Relaxed structures: P63/mmc Ti3AlC2(0001) on I4/mcm Ni2B(110)

7 cells of Ti3AlC2(0001) on 4 of Ni2B(110), with [1-540] along [1-1-1]; the film is strained by +3.4% and −0.9% in the plane and −0.6% along its normal. The learned potential PET-MAD placed the film on the substrate, for up to three pairs of terminations. DFT then relaxed up to 6 Å on each side of the interface, with the rest of the substrate held and the rest of the film rigid, and the same atoms of each slab alone.

The interface (14 Al, 32 B, 28 C, 64 Ni and 42 Ti atoms), relaxed in r2SCAN+rVV10:
180
Lattice="8.1275 0 0 -3.7973 7.1859 0 0 0 44.8" pbc="T T F"
Ni 0.599 2.091 7.141
Ni 4.662 2.091 7.141
Ni -1.412 3.301 7.142
Ni 2.652 3.301 7.142
Ni -1.3 5.684 7.141
Ni 2.764 5.684 7.141
Ni -3.311 6.894 7.142
Ni 0.753 6.894 7.142
Ni 2.576 0.899 8.078
Ni 6.639 0.899 8.078
Ni 0.677 4.492 8.078
Ni 4.741 4.492 8.078
B 0.541 0.9 8.741
B 4.605 0.9 8.741
B 1.624 2.696 8.742
B 5.688 2.696 8.742
B -1.358 4.493 8.741
B 2.706 4.493 8.741
B -0.275 6.289 8.742
B 3.789 6.289 8.742
Ni -0.408 2.697 9.345
Ni 3.656 2.697 9.345
Ni -2.307 6.29 9.345
Ni 1.757 6.29 9.345
Ni 3.577 0.296 10.478
Ni 7.641 0.296 10.478
Ni 1.57 1.504 10.476
Ni 5.634 1.504 10.476
Ni 1.678 3.889 10.478
Ni 5.742 3.889 10.478
Ni -0.329 5.097 10.476
Ni 3.735 5.097 10.476
Ni -0.408 2.695 11.652
Ni 3.656 2.695 11.652
Ni -2.307 6.288 11.652
Ni 1.757 6.288 11.652
B 0.541 0.898 12.22
B 4.605 0.898 12.22
B 1.624 2.695 12.22
B 5.688 2.695 12.22
B -1.357 4.491 12.22
B 2.706 4.491 12.22
B -0.275 6.288 12.22
B 3.789 6.288 12.22
Ni 2.573 0.898 12.788
Ni 6.637 0.898 12.788
Ni 0.674 4.491 12.788
Ni 4.738 4.491 12.788
Ni 0.596 2.09 13.96
Ni 4.66 2.09 13.96
Ni -1.412 3.3 13.96
Ni 2.652 3.3 13.96
Ni -1.303 5.683 13.96
Ni 2.761 5.683 13.96
Ni -3.311 6.893 13.96
Ni 0.753 6.893 13.96
Ni 2.572 0.886 15.14
Ni 6.628 0.912 15.118
Ni 0.675 4.484 15.125
Ni 4.751 4.499 15.135
B 0.514 0.871 15.679
B 4.577 0.893 15.703
B 1.632 2.727 15.683
B 5.691 2.695 15.687
B -1.355 4.487 15.689
B 2.718 4.493 15.688
B -0.281 6.32 15.715
B 3.798 6.27 15.678
Ni 1.75 6.29 16.247
Ni -0.403 2.693 16.32
Ni 3.652 2.698 16.288
Ni -2.303 6.285 16.358
Ni 1.534 1.501 17.31
Ni -0.343 5.113 17.339
Ni 7.607 0.265 17.363
Ni 5.626 1.504 17.397
Ni 1.68 3.91 17.433
Ni 5.775 3.867 17.409
Ni 3.732 5.095 17.419
Ni 3.577 0.325 17.549
Ni 1.743 6.36 18.577
Ni 3.687 2.727 18.697
Ni -0.094 2.586 18.874
Ni -1.867 6.22 18.941
B 0.449 0.452 19.042
B 5.742 2.626 19.118
B 4.715 1.065 19.3
B 1.79 3.177 19.283
B -1.357 4.13 19.251
B 2.708 4.679 19.294
B 3.693 6.181 19.311
Ni 6.704 0.857 19.632
Ni 2.083 1.276 19.617
Ni 4.866 4.516 19.593
Ni 0.461 4.769 19.608
B -0.071 6.838 19.637
Ti 1.71 6.497 21.419
Ti 0.345 0.295 21.47
Ti 6.231 2.398 21.5
Ti 1.064 3.34 21.543
Ti -1.196 5.462 21.475
Ti 3.311 1.282 21.552
Ti 3.934 4.419 21.61
C 5.054 1 22.586
C -0.166 2.008 22.558
C 2.78 3.02 22.612
C 5.72 4.088 22.601
C 0.537 5.097 22.57
C 3.461 6.146 22.573
C -1.708 7.141 22.594
Ti 6.756 0.644 23.851
Ti 1.564 1.66 23.872
Ti 4.514 2.693 23.878
Ti -0.672 3.739 23.863
Ti 2.24 4.765 23.871
Ti -2.921 5.788 23.864
Ti 0.024 6.795 23.866
C 1.744 6.46 25.148
C 0.35 0.301 25.153
C 3.296 1.322 25.155
C 6.239 2.357 25.154
C 1.046 3.378 25.154
C 3.987 4.407 25.157
C -1.197 5.434 25.153
Ti 5.035 0.989 26.215
Ti -0.152 2.015 26.215
Ti 2.789 3.042 26.215
Ti 5.73 4.068 26.215
Ti 0.543 5.095 26.215
Ti 3.484 6.122 26.215
Ti -1.703 7.148 26.215
Al 6.771 0.65 28.491
Al 1.585 1.677 28.491
Al 4.525 2.703 28.491
Al -0.661 3.73 28.491
Al 2.279 4.756 28.491
Al -2.907 5.783 28.491
Al 0.033 6.809 28.491
Ti 5.036 0.989 30.767
Ti -0.151 2.016 30.767
Ti 2.79 3.043 30.767
Ti 5.731 4.069 30.767
Ti 0.544 5.096 30.767
Ti 3.485 6.122 30.767
Ti -1.702 7.149 30.767
C 0.36 0.303 31.829
C 3.301 1.33 31.829
C 6.242 2.356 31.829
C 1.055 3.383 31.829
C 3.995 4.409 31.829
C -1.191 5.436 31.829
C 1.75 6.463 31.829
Ti 6.756 0.646 33.111
Ti 1.57 1.672 33.111
Ti 4.51 2.699 33.111
Ti -0.676 3.725 33.111
Ti 2.264 4.752 33.111
Ti -2.922 5.779 33.111
Ti 0.018 6.805 33.111
C 5.029 0.988 34.389
C -0.157 2.015 34.389
C 2.784 3.042 34.389
C 5.724 4.068 34.389
C 0.538 5.095 34.389
C 3.478 6.121 34.389
C -1.709 7.148 34.389
Ti 0.354 0.302 35.461
Ti 3.295 1.329 35.461
Ti 6.236 2.355 35.461
Ti 1.049 3.382 35.461
Ti 3.989 4.408 35.461
Ti -1.197 5.435 35.461
Ti 1.743 6.461 35.461
Al 6.737 0.633 37.691
Al 1.55 1.66 37.691
Al 4.49 2.686 37.691
Al -0.696 3.713 37.691
Al 2.244 4.74 37.691
Al -2.942 5.766 37.691
Al -0.002 6.793 37.691

The strained slab of P63/mmc Ti3AlC2(0001) alone (14 Al, 28 C and 42 Ti atoms), relaxed in r2SCAN+rVV10:
84
Lattice="8.1275 0 0 -3.7973 7.1859 0 0 0 30.24" pbc="T T F"
Ti 0.336 0.308 7.047
Ti 3.277 1.334 7.047
Ti 6.218 2.361 7.047
Ti 1.031 3.387 7.048
Ti 3.972 4.414 7.048
Ti -1.215 5.441 7.047
Ti 1.726 6.467 7.047
C 5.025 0.997 8.043
C -0.162 2.023 8.044
C 2.779 3.05 8.044
C 5.72 4.076 8.044
C 0.533 5.103 8.044
C 3.474 6.129 8.043
C -1.713 7.156 8.043
Ti 6.751 0.651 9.372
Ti 1.564 1.678 9.372
Ti 4.505 2.704 9.372
Ti -0.682 3.731 9.372
Ti 2.259 4.757 9.372
Ti -2.928 5.784 9.372
Ti 0.013 6.81 9.372
C 0.351 0.306 10.644
C 3.292 1.333 10.644
C 6.232 2.359 10.644
C 1.046 3.386 10.644
C 3.986 4.412 10.644
C -1.2 5.439 10.644
C 1.74 6.465 10.644
Ti 5.032 0.994 11.703
Ti -0.154 2.021 11.703
Ti 2.786 3.047 11.703
Ti 5.727 4.074 11.703
Ti 0.54 5.1 11.703
Ti 3.481 6.127 11.703
Ti -1.706 7.153 11.703
Al 6.769 0.655 13.978
Al 1.582 1.682 13.978
Al 4.523 2.708 13.978
Al -0.664 3.735 13.978
Al 2.277 4.761 13.978
Al -2.91 5.788 13.978
Al 0.031 6.815 13.978
Ti 5.033 0.995 16.254
Ti -0.154 2.021 16.254
Ti 2.787 3.048 16.254
Ti 5.728 4.074 16.254
Ti 0.541 5.101 16.254
Ti 3.482 6.128 16.254
Ti -1.705 7.154 16.254
C 0.357 0.308 17.317
C 3.298 1.335 17.317
C 6.239 2.362 17.317
C 1.052 3.388 17.317
C 3.993 4.415 17.317
C -1.194 5.441 17.317
C 1.747 6.468 17.317
Ti 6.754 0.651 18.599
Ti 1.567 1.678 18.599
Ti 4.508 2.704 18.599
Ti -0.679 3.731 18.599
Ti 2.262 4.757 18.599
Ti -2.925 5.784 18.599
Ti 0.016 6.81 18.599
C 5.027 0.994 19.876
C -0.16 2.02 19.876
C 2.781 3.047 19.876
C 5.722 4.073 19.876
C 0.535 5.1 19.876
C 3.476 6.127 19.876
C -1.711 7.153 19.876
Ti 0.351 0.307 20.948
Ti 3.292 1.334 20.948
Ti 6.233 2.36 20.948
Ti 1.046 3.387 20.948
Ti 3.987 4.413 20.948
Ti -1.2 5.44 20.948
Ti 1.741 6.467 20.948
Al 6.734 0.639 23.178
Al 1.547 1.665 23.178
Al 4.488 2.692 23.178
Al -0.699 3.718 23.178
Al 2.242 4.745 23.178
Al -2.945 5.771 23.178
Al -0.004 6.798 23.178

The interface (14 Al, 32 B, 28 C, 64 Ni and 42 Ti atoms), relaxed in r2SCAN+rVV10:
180
Lattice="8.1275 0 0 -3.7973 7.1859 0 0 0 44.8" pbc="T T F"
Ni -0.41 2.691 7.02
Ni 3.654 2.691 7.02
Ni -2.309 6.284 7.02
Ni 1.755 6.284 7.02
B 0.546 0.905 7.518
B 4.609 0.905 7.518
B 1.619 2.684 7.517
B 5.683 2.684 7.517
B -1.353 4.498 7.518
B 2.711 4.498 7.518
B -0.279 6.277 7.517
B 3.784 6.277 7.517
Ni 2.575 0.893 8.005
Ni 6.639 0.893 8.005
Ni 0.676 4.486 8.005
Ni 4.74 4.486 8.005
Ni 0.595 2.088 9.259
Ni 4.659 2.088 9.259
Ni -1.416 3.299 9.251
Ni 2.648 3.299 9.251
Ni -1.303 5.681 9.259
Ni 2.76 5.681 9.259
Ni -3.314 6.891 9.251
Ni 0.749 6.891 9.251
Ni 2.573 0.898 10.396
Ni 6.637 0.898 10.396
Ni 0.675 4.491 10.396
Ni 4.739 4.491 10.396
B 0.539 0.896 10.977
B 4.603 0.896 10.977
B 1.624 2.695 10.977
B 5.688 2.695 10.977
B -1.359 4.489 10.977
B 2.705 4.489 10.977
B -0.275 6.288 10.977
B 3.789 6.288 10.977
Ni -0.408 2.695 11.54
Ni 3.656 2.695 11.54
Ni -2.307 6.288 11.54
Ni 1.757 6.288 11.54
Ni 3.577 0.293 12.712
Ni 7.641 0.293 12.712
Ni 1.569 1.503 12.712
Ni 5.633 1.503 12.712
Ni 1.678 3.886 12.712
Ni 5.742 3.886 12.712
Ni -0.329 5.096 12.712
Ni 3.735 5.096 12.712
Ni -0.408 2.695 13.884
Ni 3.656 2.695 13.884
Ni -2.307 6.288 13.884
Ni 1.757 6.288 13.884
B 0.541 0.898 14.453
B 4.605 0.898 14.453
B 1.624 2.695 14.453
B 5.688 2.695 14.453
B -1.357 4.491 14.453
B 2.706 4.491 14.453
B -0.275 6.288 14.453
B 3.789 6.288 14.453
Ni 2.573 0.897 15.004
Ni 6.638 0.896 15.016
Ni 0.671 4.495 15.023
Ni 4.739 4.49 15.005
Ni 0.581 2.081 16.193
Ni 4.665 2.102 16.183
Ni -1.396 3.308 16.189
Ni 2.644 3.29 16.181
Ni -1.306 5.688 16.199
Ni 2.754 5.686 16.191
Ni -3.312 6.888 16.202
Ni 0.759 6.887 16.188
Ni 2.593 0.857 17.323
Ni 4.708 4.535 17.327
Ni 6.649 0.92 17.36
Ni 0.661 4.464 17.376
B 0.539 0.884 17.93
B 4.641 0.908 17.855
B 1.601 2.622 17.867
B 5.721 2.783 17.869
B -1.367 4.505 17.936
B 2.668 4.473 17.871
B -0.287 6.253 17.93
B 3.786 6.313 17.939
Ni 3.652 2.692 18.59
Ni 1.757 6.285 18.649
Ni -0.413 2.691 18.73
Ni -2.312 6.289 18.709
Ni 1.653 1.419 19.548
Ni 5.635 1.592 19.536
Ni 3.67 0.326 19.555
Ni 1.66 3.779 19.561
Ni 5.643 3.962 19.561
Ni 3.637 5.068 19.574
Ni 7.625 0.3 19.655
Ni -0.312 5.096 19.658
Ti 3.682 2.771 21.508
Ti 5.9 0.682 21.681
Ti 0.721 1.754 21.658
Ti -1.484 3.798 21.659
Ti 1.43 4.829 21.661
Ti 4.391 5.841 21.668
Ti -0.827 6.836 21.667
C 7.661 0.369 22.735
C 2.478 1.411 22.695
C 5.407 2.418 22.697
C 0.247 3.461 22.729
C 3.185 4.466 22.707
C -2.014 5.49 22.732
C 0.915 6.526 22.734
Ti 1.261 0.029 24.012
Ti 4.191 1.064 23.996
Ti -0.992 2.074 24.009
Ti 1.974 3.104 23.992
Ti 4.89 4.114 23.996
Ti -0.287 5.154 24.025
Ti 2.657 6.177 24.014
C 5.927 0.703 25.291
C 0.743 1.731 25.29
C 3.684 2.756 25.286
C -1.505 3.782 25.29
C 1.439 4.808 25.291
C 4.38 5.835 25.291
C -0.809 6.864 25.29
Ti 7.67 0.365 26.355
Ti 2.483 1.392 26.355
Ti 5.424 2.418 26.355
Ti 0.237 3.445 26.355
Ti 3.178 4.471 26.355
Ti -2.009 5.498 26.355
Ti 0.932 6.525 26.355
Al 1.279 0.026 28.63
Al 4.22 1.053 28.63
Al -0.967 2.079 28.63
Al 1.974 3.106 28.63
Al 4.914 4.133 28.63
Al -0.272 5.159 28.63
Al 2.668 6.186 28.63
Ti 7.671 0.366 30.906
Ti 2.484 1.393 30.906
Ti 5.425 2.419 30.906
Ti 0.238 3.446 30.906
Ti 3.179 4.472 30.906
Ti -2.008 5.499 30.906
Ti 0.933 6.525 30.906
C 5.936 0.706 31.969
C 0.749 1.733 31.969
C 3.69 2.759 31.969
C -1.497 3.786 31.969
C 1.444 4.812 31.969
C 4.385 5.839 31.969
C -0.802 6.866 31.969
Ti 1.264 0.022 33.251
Ti 4.205 1.049 33.251
Ti -0.982 2.075 33.251
Ti 1.959 3.102 33.251
Ti 4.899 4.128 33.251
Ti -0.287 5.155 33.251
Ti 2.653 6.182 33.251
C 7.665 0.365 34.528
C 2.478 1.391 34.528
C 5.419 2.418 34.528
C 0.232 3.445 34.528
C 3.172 4.471 34.528
C -2.014 5.498 34.528
C 0.926 6.524 34.528
Ti 5.93 0.705 35.6
Ti 0.743 1.732 35.6
Ti 3.684 2.758 35.6
Ti -1.503 3.785 35.6
Ti 1.438 4.811 35.6
Ti 4.378 5.838 35.6
Ti -0.808 6.864 35.6
Al 1.244 0.01 37.83
Al 4.185 1.036 37.83
Al -1.002 2.063 37.83
Al 1.939 3.09 37.83
Al 4.88 4.116 37.83
Al -0.307 5.143 37.83
Al 2.633 6.169 37.83

The interface (14 Al, 32 B, 28 C, 64 Ni and 42 Ti atoms), relaxed in r2SCAN+rVV10:
180
Lattice="8.1275 0 0 -3.7973 7.1859 0 0 0 44.8" pbc="T T F"
Ni -0.41 2.691 7.177
Ni 3.654 2.691 7.177
Ni -2.309 6.284 7.177
Ni 1.755 6.284 7.177
B 0.546 0.905 7.675
B 4.609 0.905 7.675
B 1.619 2.684 7.674
B 5.683 2.684 7.674
B -1.353 4.498 7.675
B 2.711 4.498 7.675
B -0.279 6.277 7.674
B 3.784 6.277 7.674
Ni 2.575 0.893 8.162
Ni 6.639 0.893 8.162
Ni 0.676 4.486 8.162
Ni 4.74 4.486 8.162
Ni 0.595 2.088 9.416
Ni 4.659 2.088 9.416
Ni -1.416 3.299 9.408
Ni 2.648 3.299 9.408
Ni -1.303 5.681 9.416
Ni 2.76 5.681 9.416
Ni -3.314 6.891 9.408
Ni 0.749 6.891 9.408
Ni 2.573 0.898 10.553
Ni 6.637 0.898 10.553
Ni 0.675 4.491 10.553
Ni 4.739 4.491 10.553
B 0.539 0.896 11.134
B 4.603 0.896 11.134
B 1.624 2.695 11.134
B 5.688 2.695 11.134
B -1.359 4.489 11.134
B 2.705 4.489 11.134
B -0.275 6.288 11.134
B 3.789 6.288 11.134
Ni -0.408 2.695 11.697
Ni 3.656 2.695 11.697
Ni -2.307 6.288 11.697
Ni 1.757 6.288 11.697
Ni 3.577 0.293 12.869
Ni 7.641 0.293 12.869
Ni 1.569 1.503 12.869
Ni 5.633 1.503 12.869
Ni 1.678 3.886 12.869
Ni 5.742 3.886 12.869
Ni -0.329 5.096 12.869
Ni 3.735 5.096 12.869
Ni -0.408 2.695 14.041
Ni 3.656 2.695 14.041
Ni -2.307 6.288 14.041
Ni 1.757 6.288 14.041
B 0.541 0.898 14.61
B 4.605 0.898 14.61
B 1.624 2.695 14.61
B 5.688 2.695 14.61
B -1.357 4.491 14.61
B 2.706 4.491 14.61
B -0.275 6.288 14.61
B 3.789 6.288 14.61
Ni 0.671 4.494 15.142
Ni 2.575 0.898 15.183
Ni 6.637 0.897 15.17
Ni 4.741 4.49 15.175
Ni 0.584 2.082 16.341
Ni 2.666 3.291 16.321
Ni 2.766 5.703 16.324
Ni 4.673 2.082 16.36
Ni -1.413 3.303 16.355
Ni -1.312 5.685 16.365
Ni -3.297 6.893 16.369
Ni 0.74 6.894 16.356
Ni 0.672 4.481 17.433
Ni 2.563 0.837 17.54
Ni 6.646 0.899 17.505
Ni 4.765 4.549 17.52
B 1.596 2.632 17.992
B 2.757 4.537 17.954
B 0.556 0.885 18.142
B 4.573 0.856 18.105
B 5.7 2.704 18.089
B -1.388 4.474 18.1
B -0.288 6.273 18.126
B 3.843 6.365 18.119
Ni 3.693 2.674 18.692
Ni 1.746 6.303 18.714
Ni -0.425 2.679 18.764
Ni -2.288 6.28 18.97
Ni 1.738 3.901 19.503
Ni -0.237 4.953 19.664
Ni 3.649 5.144 19.709
Ni 5.602 1.462 19.757
Ni 1.655 1.619 19.776
Ni 5.697 3.857 19.828
Ni 7.667 0.371 19.874
Ni 3.594 0.174 19.954
Al 3.817 2.307 21.21
Al 2.027 6.533 21.223
Al -0.922 2.623 21.299
Al 1.153 0.434 21.651
Al 1.535 3.778 21.721
Al 4.67 5.008 21.731
Al -0.806 5.657 21.704
Ti 7.346 0.965 23.747
Ti 2.159 2.016 23.806
Ti 5.09 3.056 23.767
Ti -0.115 4.037 23.844
Ti 2.825 5.093 23.822
Ti 0.58 7.121 23.756
Ti -2.337 6.112 23.891
C 5.59 1.316 24.797
C 2.671 0.31 24.875
C 0.405 2.324 24.866
C 3.354 3.377 24.869
C -1.849 4.378 24.896
C 1.091 5.434 24.874
C 4.023 6.464 24.877
Ti 3.873 1.665 26.138
Ti -1.327 2.676 26.144
Ti 2.306 6.806 26.141
Ti 0.921 0.644 26.158
Ti 1.62 3.716 26.162
Ti 4.552 4.735 26.164
Ti -0.617 5.775 26.166
C 7.324 0.984 27.437
C 2.137 2.01 27.437
C 5.078 3.037 27.437
C -0.109 4.064 27.437
C 2.832 5.09 27.437
C -2.355 6.117 27.437
C 0.586 7.143 27.437
Ti 2.649 0.296 28.5
Ti 5.589 1.323 28.5
Ti 0.403 2.35 28.5
Ti 3.343 3.376 28.5
Ti -1.843 4.403 28.5
Ti 1.097 5.429 28.5
Ti 4.038 6.456 28.5
Al 0.916 0.635 30.776
Al 3.857 1.662 30.776
Al -1.33 2.688 30.776
Al 1.611 3.715 30.776
Al 4.552 4.742 30.776
Al -0.635 5.768 30.776
Al 2.305 6.795 30.776
Ti 2.649 0.296 33.052
Ti 5.59 1.323 33.052
Ti 0.403 2.349 33.052
Ti 3.344 3.376 33.052
Ti -1.843 4.402 33.052
Ti 1.097 5.429 33.052
Ti 4.038 6.455 33.052
C 7.325 0.983 34.111
C 2.138 2.009 34.111
C 5.079 3.036 34.111
C -0.108 4.062 34.111
C 2.833 5.089 34.111
C -2.354 6.115 34.111
C 0.587 7.142 34.111
Ti 0.926 0.64 35.374
Ti 3.867 1.667 35.374
Ti -1.32 2.693 35.374
Ti 1.621 3.72 35.374
Ti 4.562 4.746 35.374
Ti -0.625 5.773 35.374
Ti 2.316 6.8 35.374
C 2.657 0.297 36.704
C 5.598 1.324 36.704
C 0.411 2.35 36.704
C 3.352 3.377 36.704
C -1.835 4.403 36.704
C 1.106 5.43 36.704
C 4.046 6.457 36.704
Ti 7.338 0.988 37.688
Ti 2.151 2.014 37.688
Ti 5.092 3.041 37.688
Ti -0.095 4.068 37.688
Ti 2.846 5.094 37.688
Ti -2.341 6.121 37.688
Ti 0.6 7.147 37.688

The strained slab of P63/mmc Ti3AlC2(0001) alone (14 Al, 28 C and 42 Ti atoms), relaxed in r2SCAN+rVV10:
84
Lattice="8.1275 0 0 -3.7973 7.1859 0 0 0 30.24" pbc="T T F"
Al 0.956 0.643 7.067
Al 3.897 1.67 7.067
Al -1.29 2.697 7.067
Al 1.651 3.723 7.067
Al 4.592 4.75 7.067
Al -0.595 5.776 7.067
Al 2.346 6.803 7.067
Ti 7.344 0.967 9.283
Ti 2.157 1.994 9.283
Ti 5.098 3.02 9.283
Ti -0.089 4.047 9.283
Ti 2.852 5.074 9.283
Ti -2.335 6.1 9.283
Ti 0.606 7.127 9.283
C 2.659 0.284 10.36
C 5.6 1.31 10.36
C 0.413 2.337 10.36
C 3.354 3.364 10.36
C -1.833 4.39 10.36
C 1.108 5.417 10.36
C 4.049 6.443 10.36
Ti 0.932 0.629 11.637
Ti 3.873 1.656 11.637
Ti -1.314 2.683 11.637
Ti 1.627 3.709 11.637
Ti 4.568 4.736 11.637
Ti -0.619 5.762 11.637
Ti 2.322 6.789 11.637
C 7.333 0.976 12.926
C 2.147 2.003 12.926
C 5.087 3.03 12.926
C -0.099 4.056 12.926
C 2.841 5.083 12.926
C -2.345 6.109 12.926
C 0.595 7.136 12.926
Ti 2.658 0.289 13.988
Ti 5.599 1.316 13.988
Ti 0.412 2.342 13.988
Ti 3.353 3.369 13.988
Ti -1.834 4.395 13.988
Ti 1.107 5.422 13.988
Ti 4.048 6.449 13.988
Al 0.926 0.628 16.264
Al 3.866 1.654 16.264
Al -1.32 2.681 16.264
Al 1.62 3.707 16.264
Al 4.561 4.734 16.264
Al -0.626 5.761 16.264
Al 2.315 6.787 16.264
Ti 2.658 0.289 18.54
Ti 5.599 1.315 18.54
Ti 0.412 2.342 18.54
Ti 3.353 3.368 18.54
Ti -1.834 4.395 18.54
Ti 1.107 5.421 18.54
Ti 4.048 6.448 18.54
C 7.335 0.975 19.6
C 2.148 2.002 19.6
C 5.088 3.028 19.6
C -0.098 4.055 19.6
C 2.842 5.082 19.6
C -2.344 6.108 19.6
C 0.596 7.135 19.6
Ti 0.936 0.633 20.862
Ti 3.877 1.659 20.862
Ti -1.31 2.686 20.862
Ti 1.631 3.713 20.862
Ti 4.572 4.739 20.862
Ti -0.615 5.766 20.862
Ti 2.325 6.792 20.862
C 2.667 0.29 22.192
C 5.607 1.316 22.192
C 0.42 2.343 22.192
C 3.361 3.369 22.192
C -1.825 4.396 22.192
C 1.115 5.423 22.192
C 4.056 6.449 22.192
Ti 7.348 0.981 23.176
Ti 2.161 2.007 23.176
Ti 5.102 3.034 23.176
Ti -0.085 4.06 23.176
Ti 2.856 5.087 23.176
Ti -2.331 6.113 23.176
Ti 0.61 7.14 23.176
